Relaxed structures from a DFT study of the reaction O-H* + O-MoO2Cl* → (O)2MoO2* + HCl (later ligand exchange; following O-H* + MoO2Cl2 → O-MoO2Cl* + HCl; the grafted Mo is bonded to one O and one OH of the surface) on amorphous InGaZnO4 with 6.9 OH per nm²

They can include metastable forms and reference structures, such as a clean host or a free molecule. Learned potentials proposed many of the starting structures, and made any amorphous part.

A slab (ClGa12H13In12MoO57Zn12), relaxed in r2SCAN+rVV10 with the first 49 atoms held:
108
Lattice="10.829 0 0 0.3179 10.7511 0 0 0 25" pbc="T T F"
H 6.159 1.301 6.038
H 9.985 6.903 6
O 6.706 1.677 6.732
H 1.832 8.44 6.737
O 10.09 6.826 6.95
O 8.868 9.608 7.05
H 6.772 5.285 7.134
O 2.513 8.651 7.381
H 3.297 10.146 7.561
Zn 3.717 7.121 7.902
Zn 6.086 3.032 8.03
O 6.423 4.947 7.963
O 2.601 5.678 8.016
In 7.698 0.346 8.124
Zn 0.766 6.134 8.088
Ga 9.493 8.29 8.071
O 3.888 10.652 8.162
O 5.386 7.717 8.442
O 4.489 2.702 9.114
O 0.259 7.92 9.051
O 1.716 3.176 9.243
Zn 1.709 9.127 9.236
Ga 4.83 9.322 9.173
O 7.258 2.042 9.269
In 2.622 1.39 9.402
H 9.552 5.044 9.396
O 10.501 5.272 9.447
O 8.415 7.617 9.45
O 6.345 10.305 9.376
In 3.377 4.463 9.578
In 6.727 6.307 9.645
O 9.246 10.39 9.787
O 0.994 0.127 9.881
O 3.435 8.628 10.243
In 5.629 1.426 10.6
O 8.09 4.944 10.619
O 4.987 5.459 10.582
Ga 10.218 0.599 10.681
O 9.913 2.411 10.734
Zn 8.079 2.971 10.749
In 10.23 7.105 10.838
In 7.68 9.351 10.783
In 0.573 3.853 10.89
O 3.678 0.929 11.12
O 2.184 5.177 11.183
Zn 4.381 7.154 11.381
O 6.286 7.765 11.385
O 6.467 2.804 11.964
Zn 2.419 8.978 11.968
O 0.565 8.508 11.873
O 6.613 0.092 11.971
O 1.531 2.349 12.136
O 10.399 5.542 12.213
Zn 5.671 4.57 12.284
Ga 8.673 4.992 12.43
O 8.767 8.319 12.43
O 9.959 0.346 12.518
Ga 2.889 1.182 12.863
O 3.295 7.315 12.905
Ga 7.112 7.554 13.08
Ga 10.271 9.337 13.069
O 8.908 3.318 13.187
O 7.18 5.727 13.226
In 2.301 5.431 13.279
O 3.032 10.102 13.341
In 10.739 2.171 13.46
In 6.508 1.251 13.608
O 4.229 4.561 13.604
O 4.429 1.638 13.893
O 5.996 8.589 14.107
Zn 4.071 8.535 14.22
O 1.603 1.344 14.494
O 0.97 4.065 14.541
Ga 4.712 3.246 14.758
O 1.286 6.602 14.806
O 10.78 9.631 14.81
O 6.581 2.958 14.999
Ga 8.379 3.351 14.98
O 7.362 0.067 15.146
Zn 1.851 10.296 15.114
H 1.813 7.298 15.256
O 9.692 2.102 15.416
O 8.364 7.919 15.382
Ga 7.018 9.172 15.517
O 9.105 4.919 15.564
O 2.798 8.719 15.742
Zn 9.187 0.328 15.794
Ga 0.213 5.354 15.751
O 4.769 6.603 15.833
In 1.577 2.608 16.105
O 3.661 3.161 16.291
Zn 10.3 8.456 16.254
Ga 8.511 6.42 16.428
H 3.174 8.713 16.63
O 10.286 6.7 16.936
H 3.886 3.827 16.976
O 5.997 8.765 17.003
O 1.293 0.777 17.115
O 0.953 4.306 17.187
Mo 5.288 6.527 17.446
O 9.803 10.001 17.374
O 7.086 6.222 17.55
H 6.078 9.344 17.765
H 10.58 10.402 17.788
H 1.886 0.615 17.855
H 0.529 4.37 18.046
O 4.651 5.037 17.99
Cl 4.027 7.838 18.914

A slab (Ga12H12In12MoO57Zn12), relaxed in r2SCAN+rVV10 with the first 49 atoms held:
106
Lattice="10.829 0 0 0.3179 10.7511 0 0 0 25" pbc="T T F"
H 6.159 1.301 6.038
H 9.985 6.903 6
O 6.706 1.677 6.732
H 1.832 8.44 6.737
O 10.09 6.826 6.95
O 8.868 9.608 7.05
H 6.772 5.285 7.134
O 2.513 8.651 7.381
H 3.297 10.146 7.561
Zn 3.717 7.121 7.902
Zn 6.086 3.032 8.03
O 6.423 4.947 7.963
O 2.601 5.678 8.016
In 7.698 0.346 8.124
Zn 0.766 6.134 8.088
Ga 9.493 8.29 8.071
O 3.888 10.652 8.162
O 5.386 7.717 8.442
O 4.489 2.702 9.114
O 0.259 7.92 9.051
O 1.716 3.176 9.243
Zn 1.709 9.127 9.236
Ga 4.83 9.322 9.173
O 7.258 2.042 9.269
In 2.622 1.39 9.402
H 9.552 5.044 9.396
O 10.501 5.272 9.447
O 8.415 7.617 9.45
O 6.345 10.305 9.376
In 3.377 4.463 9.578
In 6.727 6.307 9.645
O 9.246 10.39 9.787
O 0.994 0.127 9.881
O 3.435 8.628 10.243
In 5.629 1.426 10.6
O 8.09 4.944 10.619
O 4.987 5.459 10.582
Ga 10.218 0.599 10.681
O 9.913 2.411 10.734
Zn 8.079 2.971 10.749
In 10.23 7.105 10.838
In 7.68 9.351 10.783
In 0.573 3.853 10.89
O 3.678 0.929 11.12
O 2.184 5.177 11.183
Zn 4.381 7.154 11.381
O 6.286 7.765 11.385
O 6.467 2.804 11.964
Zn 2.419 8.978 11.968
O 0.562 8.513 11.868
O 6.585 0.074 11.989
O 1.525 2.351 12.142
O 10.41 5.549 12.211
Zn 5.69 4.57 12.265
Ga 8.688 4.993 12.429
O 9.959 0.34 12.518
O 8.759 8.319 12.453
Ga 2.886 1.2 12.866
O 3.292 7.326 12.897
Ga 7.105 7.54 13.065
Ga 10.278 9.335 13.08
O 8.924 3.327 13.181
O 7.193 5.72 13.224
In 2.309 5.431 13.275
O 3.037 10.115 13.329
In 10.738 2.165 13.48
In 6.486 1.228 13.635
O 4.256 4.604 13.585
O 4.413 1.675 13.912
O 5.986 8.475 14.164
Zn 4.07 8.584 14.173
O 1.602 1.332 14.501
O 0.991 4.051 14.538
Ga 4.747 3.3 14.745
O 1.311 6.593 14.803
O 10.779 9.606 14.821
O 6.595 2.95 14.981
Ga 8.389 3.362 14.976
Zn 1.842 10.282 15.128
O 7.279 0.012 15.197
H 1.854 7.257 15.278
O 9.643 2.058 15.389
O 9.135 4.922 15.564
O 8.357 7.94 15.599
Ga 6.947 9.116 15.604
O 2.857 8.72 15.736
Zn 9.118 0.295 15.807
Ga 0.242 5.342 15.753
In 1.669 2.611 16.099
O 3.696 3.352 16.283
Zn 10.3 8.465 16.323
Ga 8.57 6.372 16.542
H 3.731 4.269 16.624
O 4.504 6.04 16.564
H 3.305 8.793 16.584
O 10.36 6.681 16.958
O 5.798 8.66 16.998
O 1.413 0.781 17.11
O 0.979 4.278 17.175
O 9.923 10.058 17.395
Mo 5.548 6.936 17.617
O 7.191 6.104 17.691
H 10.733 10.492 17.704
H 1.977 0.629 17.875
H 0.622 4.373 18.061
O 4.831 6.987 19.149

A slab (Ga12H12In12MoO57Zn12), relaxed in r2SCAN+rVV10 with the first 49 atoms held:
106
Lattice="10.829 0 0 0.3179 10.7511 0 0 0 25" pbc="T T F"
H 6.159 1.301 6.038
H 9.985 6.903 6
O 6.706 1.677 6.732
H 1.832 8.44 6.737
O 10.09 6.826 6.95
O 8.868 9.608 7.05
H 6.772 5.285 7.134
O 2.513 8.651 7.381
H 3.297 10.146 7.561
Zn 3.717 7.121 7.902
Zn 6.086 3.032 8.03
O 6.423 4.947 7.963
O 2.601 5.678 8.016
In 7.698 0.346 8.124
Zn 0.766 6.134 8.088
Ga 9.493 8.29 8.071
O 3.888 10.652 8.162
O 5.386 7.717 8.442
O 4.489 2.702 9.114
O 0.259 7.92 9.051
O 1.716 3.176 9.243
Zn 1.709 9.127 9.236
Ga 4.83 9.322 9.173
O 7.258 2.042 9.269
In 2.622 1.39 9.402
H 9.552 5.044 9.396
O 10.501 5.272 9.447
O 8.415 7.617 9.45
O 6.345 10.305 9.376
In 3.377 4.463 9.578
In 6.727 6.307 9.645
O 9.246 10.39 9.787
O 0.994 0.127 9.881
O 3.435 8.628 10.243
In 5.629 1.426 10.6
O 8.09 4.944 10.619
O 4.987 5.459 10.582
Ga 10.218 0.599 10.681
O 9.913 2.411 10.734
Zn 8.079 2.971 10.749
In 10.23 7.105 10.838
In 7.68 9.351 10.783
In 0.573 3.853 10.89
O 3.678 0.929 11.12
O 2.184 5.177 11.183
Zn 4.381 7.154 11.381
O 6.286 7.765 11.385
O 6.467 2.804 11.964
Zn 2.419 8.978 11.968
O 0.562 8.512 11.869
O 6.584 0.074 11.989
O 1.524 2.35 12.14
O 10.411 5.549 12.211
Zn 5.69 4.571 12.264
Ga 8.688 4.994 12.428
O 9.958 0.34 12.518
O 8.759 8.319 12.454
Ga 2.884 1.198 12.866
O 3.291 7.326 12.896
Ga 7.106 7.54 13.066
Ga 10.279 9.335 13.081
O 8.926 3.327 13.18
O 7.194 5.72 13.223
In 2.308 5.432 13.274
O 3.036 10.115 13.33
In 10.737 2.162 13.478
In 6.482 1.224 13.636
O 4.257 4.606 13.585
O 4.412 1.676 13.912
O 5.983 8.473 14.165
Zn 4.068 8.586 14.171
O 1.602 1.333 14.498
O 0.993 4.052 14.538
Ga 4.749 3.301 14.743
O 1.306 6.595 14.802
O 10.778 9.61 14.824
O 6.595 2.947 14.98
Ga 8.389 3.358 14.973
Zn 1.844 10.289 15.145
O 7.277 0.008 15.195
H 1.85 7.259 15.275
O 9.642 2.054 15.388
O 9.135 4.916 15.565
O 8.352 7.93 15.588
Ga 6.947 9.112 15.604
O 2.854 8.716 15.734
Zn 9.117 0.294 15.807
Ga 0.242 5.34 15.754
In 1.677 2.613 16.095
O 3.7 3.356 16.283
Zn 10.294 8.457 16.311
Ga 8.567 6.367 16.54
H 3.735 4.273 16.626
O 4.491 6.041 16.593
H 3.3 8.775 16.585
O 10.357 6.678 16.957
O 5.801 8.657 17.001
O 1.423 0.774 17.097
O 0.98 4.274 17.175
O 9.886 10.038 17.393
Mo 5.55 6.938 17.63
O 7.19 6.098 17.691
H 10.68 10.465 17.745
H 1.989 0.612 17.859
H 0.617 4.362 18.059
O 4.851 7.002 19.169
